Relaxed structures: Fm-3m Ir2P(111) on Fm-3m Rh2P(111)

1 cell of Ir2P(111) on 1 of Rh2P(111), with [01-1] along [10-1]; the film is strained by −0.6% and −0.6% in the plane and +1.0% along its normal. The learned potential PET-MAD placed the film on the substrate, for up to three pairs of terminations. DFT then relaxed up to 6 Å on each side of the interface, with the rest of the substrate held and the rest of the film rigid, and the same atoms of each slab alone.

The interface (8 Ir, 8 P and 8 Rh atoms), relaxed in r2SCAN+rVV10:
24
Lattice="3.8877 0 0 -1.9438 3.3668 0 0 0 38.4" pbc="T T F"
Rh 0.003 2.241 7.327
P -1.942 3.364 8.05
Rh 1.946 1.121 8.863
Rh 0.001 0 10.428
P 1.943 1.124 11.219
Rh 0 2.244 12.003
Rh 1.941 1.124 13.586
P -0.003 2.247 14.383
Rh 3.886 0.001 15.173
Rh -0.003 2.246 16.758
P 3.886 0.001 17.555
Rh 1.944 1.122 18.339
Ir -1.941 3.365 19.934
P 1.948 1.12 20.746
Ir 0.005 2.242 21.548
Ir 1.951 1.119 23.154
P 0.007 2.241 23.97
Ir -1.939 3.364 24.779
Ir 0.011 2.238 26.392
P -1.934 3.362 27.191
Ir 1.956 1.117 28.018
Ir -1.93 3.363 29.569
P 1.959 1.118 30.478
Ir 0.016 2.239 31.152

The slab of Fm-3m Rh2P(111) alone (4 P and 8 Rh atoms), relaxed in r2SCAN+rVV10:
12
Lattice="3.8877 0 0 -1.9438 3.3668 0 0 0 24" pbc="T T F"
Rh 0.003 2.241 6.533
P -1.942 3.364 7.255
Rh 1.946 1.121 8.069
Rh 0.001 0 9.633
P 1.943 1.124 10.424
Rh 0 2.244 11.208
Rh 1.943 1.123 12.796
P -0.004 2.247 13.588
Rh 3.885 0.002 14.378
Rh -0.007 2.248 15.952
P 3.882 0.003 16.759
Rh 1.936 1.127 17.483

The strained slab of Fm-3m Ir2P(111) alone (8 Ir and 4 P atoms), relaxed in r2SCAN+rVV10:
12
Lattice="3.8877 0 0 -1.9438 3.3668 0 0 0 25.6" pbc="T T F"
Ir 3.884 0.003 7.239
P 1.938 1.126 7.954
Ir -0.004 2.248 8.778
Ir 1.935 1.128 10.352
P -0.007 2.25 11.191
Ir 3.876 0.008 11.98
Ir -0.005 2.248 13.601
P 3.882 0.004 14.4
Ir 1.94 1.126 15.228
Ir -0.002 0.005 16.778
P 1.943 1.127 17.688
Ir 0 2.249 18.362
